Relaxed point defects in GaNbP2SO12 (Cc)

Each is one defect in a periodic cell, named by the atoms that it adds and removes. Nearby atoms may have rearranged, and its site needn't be the most stable one. Unless it was free, the lattice is the bulk crystal's, which may come from another functional.

Se in place of one P atom (Ga6Nb6O72P11S6Se, charge +1), loosely relaxed in r2SCAN:
102
Lattice="4.9539 0 -7.3156 -9.8389 0 -7.2246 7.3964 12.8288 -0.0455" pbc="T T T"
O -3.509 1.582 -13.291
P 0.532 5.016 -12.412
O -0.89 5.67 -12.428
O 4.711 12.33 -12.434
O -1.375 1.5 -12.286
P 2.411 8.808 -12.251
S -2.729 0.982 -12.236
O 1.362 9.696 -11.717
O -6.107 1.289 -11.2
O 1.292 5.697 -11.236
O -4.668 3.658 -11.092
O 2.979 7.908 -11.114
Ga 0.014 2.099 -11.022
O -3.348 1.206 -10.909
Ga -0.054 10.656 -10.921
O -1.403 3.293 -10.242
Nb -4.973 2.158 -9.923
Nb 2.555 6.463 -9.903
O -0.529 0.709 -9.805
O -0.467 9.159 -9.773
O 1.246 2.86 -9.618
O 1.351 11.405 -9.612
O 8.602 11.861 -9.112
O -6.38 3.018 -8.992
O 1.155 7.407 -9.004
Se -2.033 3.585 -8.768
O 4.017 7.045 -8.767
P 5.422 7.75 -8.757
O -5.02 0.561 -8.703
O 3.424 2.624 -8.697
O 2.367 4.785 -8.743
P 7.283 12.616 -8.743
O -3.54 2.88 -8.642
S 2.159 3.319 -8.599
O -2.118 5.199 -8.645
P -0.057 8.321 -8.606
O 3.513 11.291 -8.633
S 2.205 11.908 -8.57
O -3.841 7.17 -8.542
O 5.257 9.207 -8.501
O 6.25 11.638 -8.337
O -1.141 7.48 -8.042
O 6.18 7.06 -7.586
O -1.174 11.377 -7.581
O 0.34 0.649 -7.469
O -1.205 2.937 -7.502
O 0.536 9.215 -7.475
Ga 4.865 2.116 -7.388
O 1.563 3.162 -7.254
O 8.925 7.433 -7.336
Ga 4.922 10.667 -7.346
Ga -2.536 6.516 -7.205
O 1.585 11.779 -7.237
O 3.626 0.957 -6.471
O -3.759 5.291 -6.425
O 3.601 9.676 -6.405
Nb 7.456 6.282 -6.319
O 4.6 12.262 -6.293
Nb 0.149 2.064 -6.18
O 4.373 3.591 -6.24
Nb 0.083 10.645 -6.247
O -3 7.955 -6.077
O -1.131 5.637 -6.015
O 6.341 9.997 -6.032
O 6.09 5.259 -5.446
O -1.301 9.658 -5.364
O -1.298 1.204 -5.301
P 2.96 0.646 -5.171
O 1.57 1.386 -5.107
O -0.037 3.729 -5.07
P 4.754 4.505 -5.119
O 7.173 7.917 -5.134
P 2.935 9.389 -5.095
O 1.526 10.081 -5.08
P -2.495 0.224 -5.019
O 1.001 5.892 -5.009
S 7.103 9.403 -4.961
O 8.454 9.926 -4.978
O 10.166 12.021 -4.99
O -4.531 3.54 -4.863
S -0.27 5.208 -4.94
O 2.791 7.925 -4.856
O 3.711 5.487 -4.749
O -3.638 1.016 -4.505
O 3.701 10.062 -3.921
O 5.478 12.16 -3.934
Ga 2.432 6.462 -3.71
O -0.911 5.348 -3.622
O 6.45 9.589 -3.648
O 8.517 11.779 -2.852
O 2.058 4.879 -2.67
O 1.152 7.492 -2.749
Nb 4.998 10.781 -2.644
O 3.906 7.047 -2.411
P 2.291 4.032 -1.462
O 4.661 9.144 -1.475
O 6.469 11.382 -1.5
P 7.885 12.057 -1.518
S 4.63 7.656 -1.321
O 0.381 0.702 -1.238
O 1.099 3.271 -1.018
O 2.885 4.868 -0.292

Se in place of one P atom (Ga6Nb6O72P11S6Se, charge -1), loosely relaxed in r2SCAN:
102
Lattice="4.9539 0 -7.3156 -9.8389 0 -7.2246 7.3964 12.8288 -0.0455" pbc="T T T"
O -3.261 1.299 -13.634
P 0.558 4.999 -12.468
O -0.906 5.536 -12.473
O 4.978 12.32 -12.383
S -2.713 0.984 -12.319
P 2.358 8.848 -12.321
O -1.458 1.701 -12.171
O 1.231 9.713 -11.885
O 1.268 5.821 -11.341
O -3.644 1.192 -11.245
O 2.9 8.001 -11.115
Ga 0.059 2.136 -10.96
O -4.816 3.813 -10.957
Ga -0.044 10.834 -10.926
O -6.453 1.512 -10.738
O -0.899 3.427 -9.958
Nb 2.465 6.516 -9.952
O -0.506 9.279 -9.852
O -0.47 0.67 -9.795
O 1.678 2.494 -9.679
O 1.396 11.43 -9.665
Nb -4.956 2.332 -9.63
O 1.089 7.49 -9.069
O -3.114 2.779 -8.973
O 8.602 11.777 -9.039
O 2.056 4.771 -8.912
P -1.834 3.584 -8.782
O 3.943 7.011 -8.763
O -4.774 0.46 -8.701
P -0.135 8.407 -8.692
O 5.245 9.156 -8.651
P 7.27 12.564 -8.726
S 2.22 3.314 -8.612
O -3.83 7.209 -8.59
P 5.378 7.667 -8.641
O 3.46 11.073 -8.602
S 2.251 11.881 -8.593
O 3.635 3.055 -8.459
O -2.079 5.044 -8.546
O 6.201 11.582 -8.416
O -5.804 3.06 -8.325
O -1.222 7.528 -8.207
O -1.169 2.944 -7.508
O 7.359 4.937 -7.504
O 8.842 7.303 -7.507
O 0.427 9.26 -7.531
O -1.256 11.457 -7.493
O 0.267 0.548 -7.406
Ga 4.923 10.564 -7.397
Ga 4.977 2.076 -7.254
O 1.527 3.096 -7.33
Ga -2.52 6.439 -7.336
O 5.947 7.187 -7.285
O 1.549 11.776 -7.288
O -3.796 5.313 -6.492
O 3.652 9.481 -6.417
O 5.053 3.759 -6.27
Nb 0.018 2.073 -6.234
Nb 7.408 6.295 -6.228
O 6.407 9.867 -6.229
Nb 0.058 10.7 -6.248
O 4.655 12.115 -6.246
O -2.926 7.936 -6.144
O 3.718 1.416 -6.017
O -1.157 5.723 -6.009
O -1.345 9.729 -5.351
O -1.432 1.232 -5.296
O 1.51 9.979 -5.185
O 1.446 1.474 -5.074
O -0.064 3.793 -5.082
O 7.588 8.082 -5.146
P 2.929 9.339 -5.11
P -2.564 0.188 -5.02
P 4.87 4.597 -5.028
O 3.595 5.4 -5.039
O 6.103 5.595 -5.021
O 0.943 5.978 -4.985
S 7.154 9.496 -5.048
O 8.321 10.356 -4.952
S -0.311 5.251 -4.948
O 10.246 12.252 -4.872
P 2.913 0.928 -4.847
O -4.319 3.538 -4.828
O 2.793 7.928 -4.664
O -3.81 0.892 -4.615
O 3.627 10.191 -4.019
O 5.421 12.213 -3.854
Ga 2.482 6.301 -3.755
O 6.315 9.562 -3.829
O -0.963 5.382 -3.621
O 2.215 4.581 -2.872
Nb 4.942 10.733 -2.686
O 8.535 11.951 -2.725
O 4.032 6.728 -2.542
O 1.265 7.142 -2.457
O 4.47 8.977 -1.737
O 6.489 11.077 -1.551
Se 1.238 4.426 -1.509
S 4.596 7.507 -1.458
P 7.746 12.023 -1.451
O 1.266 2.783 -1.281
O -0.183 0.551 -1.076

Se in place of one P atom (Ga6Nb6O72P11S6Se, atomic moments summing to 0.9 μB), loosely relaxed in r2SCAN:
102
Lattice="4.9539 0 -7.3156 -9.8389 0 -7.2246 7.3964 12.8288 -0.0455" pbc="T T T"
O -2.136 4.717 -14.296
O -3.416 1.281 -13.489
P 0.55 5.032 -12.422
S -2.763 0.911 -12.25
O -0.827 5.751 -12.283
P 2.329 8.856 -12.304
O 4.923 12.271 -12.34
O -1.534 1.657 -12.117
O 1.272 9.816 -11.9
O 1.391 5.71 -11.301
O -4.749 3.655 -11.154
O -3.643 1.08 -11.082
O 2.828 8.023 -11.076
Ga 0.037 2.147 -10.953
Ga -0.052 10.839 -10.931
O -6.421 1.497 -10.79
O -1.045 3.376 -9.974
Nb 2.507 6.497 -9.919
O -0.436 9.253 -9.885
O -0.426 0.679 -9.768
Nb -4.888 2.274 -9.813
O 1.641 2.595 -9.759
O 1.388 11.51 -9.646
O 1.072 7.414 -9.037
O 8.593 11.755 -8.968
O -3.265 2.886 -8.929
P -1.889 3.612 -8.756
O 2.129 4.783 -8.835
O 3.999 6.989 -8.76
O -6.054 3.294 -8.715
P 5.441 7.628 -8.688
P -0.126 8.377 -8.71
P 7.267 12.561 -8.695
O -4.918 0.592 -8.623
S 2.215 3.308 -8.636
O -3.862 7.202 -8.61
O 5.288 9.113 -8.582
O 3.496 11.255 -8.603
S 2.223 11.949 -8.556
O 3.616 2.964 -8.518
O -2.094 5.069 -8.513
O 6.179 11.586 -8.437
O -1.271 7.584 -8.207
O 0.454 9.246 -7.555
O -1.258 2.913 -7.514
O 8.855 7.336 -7.465
O -1.255 11.417 -7.478
O 0.215 0.539 -7.354
O 1.496 3.042 -7.378
O 6.098 7.022 -7.411
Ga 4.941 10.586 -7.392
Ga 4.913 2.097 -7.295
Ga -2.558 6.484 -7.311
O 1.552 11.783 -7.248
O -3.829 5.33 -6.465
O 3.621 9.559 -6.456
O 5.081 3.82 -6.422
Nb 0.056 10.627 -6.251
Nb -0.026 2.099 -6.223
O 6.401 9.856 -6.223
O 4.72 12.133 -6.207
Nb 7.472 6.317 -6.146
O -3.009 7.949 -6.113
O 3.642 1.481 -6.045
O -1.164 5.833 -6.003
O -1.323 9.657 -5.364
O -1.446 1.282 -5.237
O -0.088 3.858 -5.167
O 1.498 9.907 -5.168
P 4.893 4.599 -5.149
O 3.599 5.344 -5.054
O 0.982 6.015 -5.069
O 7.563 8.115 -5.071
P 2.96 9.365 -5.123
P -2.579 0.222 -4.987
O 1.4 1.516 -5.033
S -0.294 5.32 -4.979
O 6.08 5.609 -5.005
S 7.15 9.534 -5.03
O 8.327 10.382 -4.97
P 2.849 0.939 -4.898
O -4.487 3.555 -4.862
O 10.2 12.272 -4.897
O -3.85 0.926 -4.658
O 2.972 7.94 -4.679
O 3.622 10.263 -4.047
Ga 2.481 6.338 -3.818
O 6.317 9.654 -3.814
O 5.363 12.283 -3.777
O -0.883 5.449 -3.632
O 2.108 4.498 -3.12
Nb 4.92 10.745 -2.669
O 8.516 11.92 -2.707
O 1.268 7.201 -2.583
O 3.954 6.582 -2.441
O 4.39 8.912 -1.841
Se 2.181 4.013 -1.492
S 4.557 7.476 -1.455
O 6.464 11.059 -1.515
P 7.734 11.988 -1.426
O 1.306 2.614 -1.341
O -0.18 0.519 -1.037

Se in place of one P atom (Ga6Nb6O72P11S6Se, charge +1), loosely relaxed in HSE06:
102
Lattice="4.9539 0 -7.3156 -9.8389 0 -7.2246 7.3964 12.8288 -0.0455" pbc="T T T"
O -3.465 1.298 -13.392
O -0.937 5.715 -12.467
P 0.499 5.071 -12.403
O 4.968 12.267 -12.378
P 2.342 8.87 -12.315
S -2.723 0.88 -12.241
O 0.399 3.603 -12.165
O -1.524 1.647 -12.117
O 1.274 9.846 -11.998
O 1.192 5.779 -11.209
O -4.496 3.601 -11.145
O 2.724 8.027 -11.06
O -3.559 0.987 -11.016
O -6.305 1.558 -10.926
Ga 0.051 2.183 -10.946
Ga -0.026 10.773 -10.921
O -1.07 3.357 -9.956
Nb -4.758 2.17 -9.886
Nb 2.486 6.505 -9.924
O -0.307 9.144 -9.929
O -0.374 0.684 -9.798
O 1.623 2.663 -9.765
O 1.42 11.451 -9.691
O 8.559 11.727 -8.973
O -3.242 2.767 -8.893
O 4.032 7.023 -8.857
O 1.137 7.369 -8.918
O -5.93 3.316 -8.769
O 2.245 4.788 -8.85
P 5.42 7.742 -8.756
O -5.02 0.58 -8.671
P -1.898 3.565 -8.731
P -0.101 8.309 -8.711
P 7.278 12.598 -8.698
S 2.236 3.319 -8.642
O -3.87 7.172 -8.557
O 5.23 9.209 -8.591
O 3.483 11.315 -8.596
S 2.188 11.932 -8.585
O 3.609 2.887 -8.544
O -2.188 5 -8.498
O 6.151 11.691 -8.396
O -1.271 7.498 -8.32
O -1.242 2.894 -7.497
O 6.101 7.136 -7.481
O 8.832 7.309 -7.465
O 0.361 9.202 -7.524
O 0.286 0.589 -7.39
O 1.505 3.093 -7.394
Ga 4.911 10.665 -7.395
O -1.311 11.369 -7.417
Ga 4.849 2.043 -7.281
O 7.497 4.762 -7.331
Ga -2.505 6.461 -7.306
O 1.489 11.755 -7.313
O 4.887 3.753 -6.362
O -3.761 5.373 -6.377
O 3.647 9.614 -6.447
O 3.574 1.273 -6.18
Nb -0.002 2.094 -6.227
Nb 7.398 6.438 -6.206
O 6.393 9.952 -6.191
Nb 0.044 10.588 -6.243
O 4.642 12.177 -6.206
O -0.991 5.844 -6.125
O -2.899 7.966 -6.146
O -1.378 1.227 -5.257
O -1.276 9.656 -5.271
O -0.133 3.83 -5.166
O 6.053 5.584 -5.171
O 1.524 9.929 -5.19
P 4.892 4.532 -5.084
O 7.41 8.078 -5.135
P 2.969 9.355 -5.144
P -2.586 0.257 -4.997
O 1.43 1.579 -5.03
S -0.284 5.293 -5.008
S 7.118 9.552 -5.028
O 8.37 10.244 -4.97
P 2.836 0.912 -4.934
O 1.025 5.895 -4.947
O 2.947 7.894 -4.836
O 10.094 12.274 -4.811
O -3.795 1.053 -4.679
O 3.623 5.22 -4.729
O 3.64 10.141 -3.991
O -1.019 5.465 -3.754
Ga 2.487 6.445 -3.763
O 6.343 9.668 -3.8
O 5.288 12.279 -3.789
O 1.906 4.756 -2.665
O 1.288 7.417 -2.651
Nb 4.9 10.772 -2.654
O 8.529 11.764 -2.66
O 3.972 6.755 -2.47
O 4.486 8.984 -1.689
O 6.418 11.117 -1.507
Se 2.358 3.888 -1.387
S 4.585 7.535 -1.418
P 7.746 11.949 -1.402
O 1.392 2.619 -1.196
O -0.042 0.534 -1.096

Se in place of one P atom (Ga6Nb6O72P11S6Se, atomic moments summing to 0.9 μB), loosely relaxed in HSE06:
102
Lattice="4.9539 0 -7.3156 -9.8389 0 -7.2246 7.3964 12.8288 -0.0455" pbc="T T T"
O -2.072 4.773 -14.32
O -3.365 1.358 -13.508
P 0.526 5.085 -12.379
O 4.918 12.307 -12.398
S -2.757 0.935 -12.273
O -0.828 5.842 -12.269
P 2.357 8.852 -12.299
O -1.542 1.663 -12.068
O 0.379 3.619 -12.143
O 1.238 9.754 -11.942
O 1.367 5.728 -11.241
O -3.677 1.079 -11.138
O -4.725 3.666 -11.123
O 2.824 8.017 -11.066
O -6.391 1.518 -10.873
Ga 0.05 2.17 -10.948
Ga -0.036 10.795 -10.93
Nb -4.888 2.239 -9.85
O -1.029 3.328 -9.89
Nb 2.52 6.513 -9.907
O -0.397 9.206 -9.871
O -0.328 0.649 -9.8
O 1.668 2.679 -9.816
O 1.468 11.414 -9.724
O 1.137 7.425 -8.984
O -3.276 2.784 -8.943
O 8.588 11.71 -8.905
O 2.173 4.808 -8.819
O 4.018 6.975 -8.773
O -4.976 0.55 -8.701
O -6.069 3.235 -8.74
P -1.931 3.55 -8.72
P 5.446 7.629 -8.684
P -0.12 8.325 -8.7
P 7.278 12.557 -8.695
S 2.203 3.335 -8.65
O -3.866 7.168 -8.568
O 5.279 9.107 -8.562
O 3.491 11.262 -8.558
S 2.211 11.912 -8.603
O 3.575 2.946 -8.483
O -2.202 4.994 -8.504
O 6.148 11.63 -8.453
O -1.242 7.454 -8.294
O 0.345 9.192 -7.496
O 0.196 0.56 -7.368
O -1.329 2.893 -7.447
O 1.415 3.062 -7.447
O 6.108 7.016 -7.42
O 8.859 7.377 -7.443
Ga 4.957 10.599 -7.382
O -1.31 11.393 -7.447
Ga 4.909 2.095 -7.3
Ga -2.534 6.442 -7.31
O 1.47 11.752 -7.348
O 5.022 3.804 -6.381
O -3.814 5.367 -6.4
O 3.679 9.579 -6.394
O 6.467 9.915 -6.271
Nb 0.025 10.627 -6.255
Nb -0.036 2.086 -6.224
Nb 7.483 6.33 -6.158
O 4.718 12.15 -6.187
O 3.654 1.362 -6.124
O -2.875 7.952 -6.136
O -1.116 5.767 -6.047
O -1.313 9.709 -5.283
O -1.393 1.251 -5.207
O 1.508 9.971 -5.218
O 1.433 1.526 -5.095
O -0.067 3.83 -5.149
P 4.907 4.604 -5.119
O 7.475 8.119 -5.085
P 2.946 9.385 -5.107
P -2.587 0.252 -4.986
S -0.286 5.286 -4.986
O 3.651 5.392 -4.989
O 6.119 5.578 -5.029
O 0.982 5.977 -5.045
S 7.124 9.543 -5.047
P 2.859 0.907 -4.946
O 8.315 10.341 -4.917
O 10.168 12.253 -4.88
O -3.823 1.037 -4.73
O 2.881 7.953 -4.71
O 3.573 10.227 -3.971
O 6.236 9.696 -3.888
Ga 2.479 6.371 -3.807
O -0.918 5.442 -3.674
O 5.257 12.314 -3.745
O 2.13 4.534 -3.076
Nb 4.898 10.76 -2.655
O 8.587 11.879 -2.667
O 1.266 7.215 -2.582
O 3.945 6.684 -2.423
O 4.489 8.949 -1.772
O 6.466 11.099 -1.57
Se 2.22 4.016 -1.49
S 4.578 7.51 -1.417
P 7.754 11.988 -1.431
O 1.275 2.684 -1.34
O -0.103 0.541 -1.078

Se in place of one P atom (Ga6Nb6O72P11S6Se, charge -1), relaxed in HSE06:
102
Lattice="4.9539 0 -7.3156 -9.8389 0 -7.2246 7.3964 12.8288 -0.0455" pbc="T T T"
O -3.266 1.312 -13.583
O 5.058 12.312 -12.454
P 0.504 5.082 -12.403
O -0.943 5.657 -12.443
S -2.718 0.938 -12.295
P 2.379 8.86 -12.335
O -1.518 1.707 -12.076
O 1.183 9.673 -12.005
O -3.668 1.017 -11.229
O 1.196 5.843 -11.233
O 2.823 8.005 -11.104
Ga 0.06 2.177 -10.956
O -4.683 3.769 -10.988
Ga -0.008 10.783 -10.941
O -6.425 1.559 -10.821
O -0.876 3.396 -9.857
Nb 2.472 6.526 -9.931
O -0.414 9.201 -9.866
O -0.326 0.638 -9.834
O 1.717 2.592 -9.756
O 1.509 11.301 -9.768
Nb -4.929 2.296 -9.673
O -3.074 2.591 -8.999
O 1.166 7.478 -8.958
O 2.161 4.795 -8.887
O 8.592 11.707 -8.944
O 3.97 7.04 -8.803
O -4.967 0.438 -8.707
P -1.877 3.497 -8.737
P 5.386 7.72 -8.681
P -0.145 8.311 -8.7
P 7.293 12.568 -8.715
S 2.236 3.328 -8.635
O -3.861 7.161 -8.563
O 5.229 9.201 -8.642
O 3.5 11.164 -8.581
S 2.226 11.832 -8.641
O -2.265 4.92 -8.513
O 3.621 2.998 -8.445
O -5.742 3.116 -8.419
O -1.225 7.346 -8.398
O 6.165 11.654 -8.433
O 7.372 4.971 -7.487
O 8.843 7.358 -7.472
O 0.261 0.572 -7.408
O -1.226 2.914 -7.433
O 1.473 3.103 -7.407
Ga -2.507 6.403 -7.355
O 0.221 9.139 -7.45
Ga 4.941 10.617 -7.385
O -1.315 11.404 -7.433
O 1.468 11.62 -7.398
Ga 4.993 2.066 -7.258
O 5.982 7.213 -7.349
O -3.795 5.422 -6.384
O 3.712 9.537 -6.368
O 4.997 3.76 -6.271
O 6.465 9.949 -6.266
Nb 0.022 2.075 -6.225
Nb 7.39 6.342 -6.233
O -2.733 7.982 -6.212
Nb 0.034 10.646 -6.237
O 4.67 12.15 -6.217
O 3.733 1.324 -6.085
O -1.092 5.671 -6.096
O -1.357 1.2 -5.242
O -1.331 9.793 -5.213
O 1.522 9.951 -5.224
O 1.478 1.487 -5.129
O -0.034 3.793 -5.079
O 6.078 5.615 -5.077
O 7.477 8.111 -5.144
P 2.944 9.329 -5.102
S 7.137 9.54 -5.064
P -2.578 0.246 -5.014
P 4.883 4.58 -5.017
S -0.302 5.245 -4.984
O 0.94 5.974 -4.981
P 2.928 0.915 -4.89
O 3.607 5.357 -4.937
O 8.34 10.319 -4.936
O -4.449 3.618 -4.816
O 10.227 12.25 -4.843
O -3.791 1.049 -4.727
O 2.818 7.895 -4.741
O 6.275 9.672 -3.884
O 3.585 10.132 -3.941
O 5.259 12.273 -3.793
O -1.013 5.411 -3.705
Ga 2.474 6.329 -3.744
O 2.186 4.647 -2.811
Nb 4.915 10.751 -2.662
O 8.608 11.852 -2.665
O 3.979 6.836 -2.5
O 1.254 7.247 -2.524
O 4.561 9.012 -1.67
O 6.475 11.122 -1.579
Se 1.241 4.463 -1.454
S 4.598 7.545 -1.417
P 7.775 11.994 -1.433
O 1.287 2.83 -1.235
O -0.068 0.558 -1.111

Cl in place of one O atom (ClGa6Nb6O71P12S6, charge +1), loosely relaxed in r2SCAN:
102
Lattice="4.9539 0 -7.3156 -9.8389 0 -7.2246 7.3964 12.8288 -0.0455" pbc="T T T"
Cl -2.702 1.887 -13.357
O -0.918 5.922 -12.492
P 0.385 5.032 -12.379
P 2.274 8.784 -12.409
O 4.457 12.119 -12.375
O -0.07 3.624 -12.122
O 1.348 9.895 -12.075
S -2.522 0.585 -11.835
O -1.124 0.641 -11.545
O -4.517 3.606 -11.152
O 1.193 5.607 -11.172
O 2.58 7.949 -11.13
O -6.136 1.392 -11.045
Ga 0.007 10.723 -10.994
Ga 0.123 2.179 -10.853
O -3.399 1.024 -10.787
O 1.494 3.214 -9.96
O -1.34 2.947 -9.905
Nb 2.483 6.45 -9.926
O -0.222 9.092 -9.936
Nb -4.941 2.287 -9.8
O 1.411 11.476 -9.716
O 0.383 0.795 -9.516
O -6.315 3.269 -8.993
O 1.005 7.161 -8.926
O 3.946 7.236 -8.905
P 5.383 7.877 -8.853
O 3.355 2.533 -8.702
O -3.475 2.882 -8.682
S 2.168 3.393 -8.695
P -0.149 8.196 -8.746
O 8.542 11.452 -8.714
O -5.122 0.626 -8.601
P -1.983 3.358 -8.613
O 2.583 4.818 -8.624
O -4.014 6.698 -8.582
O 3.463 11.372 -8.562
S 2.144 11.965 -8.574
O 6.097 11.96 -8.572
P 7.457 12.577 -8.555
O 5.283 9.334 -8.531
O -1.415 7.525 -8.354
O -1.921 4.831 -8.346
O 6.096 7.103 -7.699
O -1.27 11.215 -7.557
Ga 4.771 2.166 -7.488
O 1.325 3.112 -7.536
O 8.817 7.497 -7.485
O 0.43 9.033 -7.539
O -1.366 2.544 -7.433
Ga 4.985 10.843 -7.392
Ga -2.555 6.328 -7.301
O 1.428 11.721 -7.301
O 0.357 0.374 -7.111
O 3.871 1.028 -6.286
O 4.534 3.683 -6.308
O -3.751 5.166 -6.32
Nb 7.361 6.432 -6.345
O 3.811 9.788 -6.27
O 6.589 10.341 -6.289
Nb 0.044 10.432 -6.326
Nb 0.04 2.028 -6.155
O -3.093 7.882 -6.215
O 4.715 12.394 -6.248
O -1.046 6.028 -6.028
O 6.03 5.47 -5.354
O -1.272 9.422 -5.401
O -0.277 3.85 -5.278
O 7.009 8.159 -5.33
O 1.699 1.719 -5.182
O 1.561 10.022 -5.189
P 2.988 0.832 -5.08
P 4.806 4.524 -5.093
P 2.991 9.361 -5.096
S 7.13 9.642 -5.142
P -2.556 0.374 -4.957
O -1.176 1.143 -4.965
S -0.302 5.315 -5.014
O 1.057 5.804 -5.012
O 2.832 7.873 -5.015
O 8.534 9.948 -5.025
O 10.014 12.235 -4.938
O -3.629 1.392 -4.778
O 3.65 5.321 -4.626
O 6.395 9.927 -3.905
Ga 2.4 6.509 -3.753
O 3.592 9.917 -3.77
O -0.95 5.453 -3.694
O 4.952 12.302 -3.741
O 1.119 7.638 -2.854
O 8.531 11.702 -2.794
O 1.931 5.049 -2.558
O 3.866 7.179 -2.567
Nb 4.924 10.745 -2.584
O 5.081 8.973 -1.552
O 6.418 11.429 -1.533
P 7.868 12.001 -1.484
P 2.237 4.12 -1.442
S 4.649 7.55 -1.416
O 0.456 0.639 -1.12
O 1.136 3.167 -1.123
O 2.711 4.881 -0.178

Cl in place of one O atom (ClGa6Nb6O71P12S6, charge -1), loosely relaxed in r2SCAN:
102
Lattice="4.9539 0 -7.3156 -9.8389 0 -7.2246 7.3964 12.8288 -0.0455" pbc="T T T"
Cl -2.877 2.044 -13.627
O -0.802 5.888 -12.58
P 0.466 4.982 -12.381
P 2.299 8.753 -12.396
O 4.468 12.116 -12.322
O -0.021 3.596 -12.109
O 1.316 9.811 -12.044
O -1.258 0.887 -11.734
S -2.352 0.12 -11.072
O -6.167 1.354 -11.077
O -4.807 3.731 -11.105
O 1.203 5.588 -11.14
O 2.663 7.931 -11.121
Ga 0.011 10.724 -11.007
Ga 0.045 2.091 -10.917
O -3.492 1.124 -10.819
O 1.538 3.032 -9.976
Nb -4.909 2.23 -9.871
Nb 2.453 6.453 -9.885
O -0.301 9.138 -9.904
O -1.275 2.944 -9.828
O 1.42 11.448 -9.706
O 0.261 0.621 -9.617
O -6.384 3.01 -8.877
O 1.037 7.277 -8.91
O 3.927 7.158 -8.827
P 5.364 7.781 -8.751
O -3.491 2.971 -8.728
S 2.154 3.323 -8.699
O 2.471 4.786 -8.683
P -0.141 8.304 -8.668
O 8.606 11.406 -8.668
O -5.09 0.595 -8.601
P -1.994 3.378 -8.59
O 5.242 9.261 -8.556
O 3.482 11.339 -8.568
S 2.162 11.953 -8.571
O 3.355 2.547 -8.543
O -4.025 6.669 -8.511
O 6.145 11.793 -8.458
P 7.466 12.484 -8.545
O -1.87 4.858 -8.344
O -1.377 7.552 -8.287
O 1.213 3.122 -7.579
O 8.74 7.531 -7.578
O -1.255 11.41 -7.579
O 6.004 7.098 -7.509
O 0.404 9.164 -7.503
Ga 5.041 2.237 -7.425
O -1.45 2.557 -7.373
Ga 4.945 10.735 -7.368
Ga -2.49 6.322 -7.27
O 1.467 11.716 -7.293
O 0.378 0.392 -7.166
Nb 7.424 6.322 -6.368
O 3.875 1.054 -6.348
O 4.424 3.777 -6.34
O -3.595 5.081 -6.272
O 3.702 9.746 -6.289
O 6.511 10.069 -6.288
Nb -0.025 10.649 -6.252
Nb 0.039 2.028 -6.173
O -3.096 7.822 -6.172
O 4.743 12.283 -6.204
O -0.972 6.017 -5.996
O -1.313 9.454 -5.452
O 6.202 5.294 -5.342
O 1.692 1.663 -5.234
O -0.287 3.818 -5.222
O 7.162 8.021 -5.196
P 3.026 0.804 -5.147
P 4.786 4.605 -5.15
P 2.885 9.444 -5.069
S 7.143 9.51 -5.112
O 8.505 9.985 -5.05
O 1.521 10.209 -5.115
P -2.531 0.325 -4.953
O -1.159 1.097 -4.997
S -0.273 5.287 -4.959
O 2.573 7.989 -4.953
O 10.065 12.192 -5.009
O 1.104 5.716 -4.948
O 3.826 5.711 -4.893
O -3.622 1.322 -4.796
O 6.398 9.826 -3.883
Ga 2.49 6.525 -3.775
O 3.604 9.951 -3.779
O -0.933 5.45 -3.654
O 5.011 12.292 -3.708
O 8.547 11.739 -2.854
O 2.437 4.933 -2.775
O 3.991 7.281 -2.662
O 1.166 7.423 -2.68
Nb 4.969 10.725 -2.575
P 2.308 4.057 -1.572
O 6.465 11.42 -1.565
P 7.88 12.102 -1.559
O 5.173 8.979 -1.502
O 0.939 3.48 -1.428
S 4.681 7.569 -1.429
O 0.352 0.745 -1.342
O 2.73 4.913 -0.317
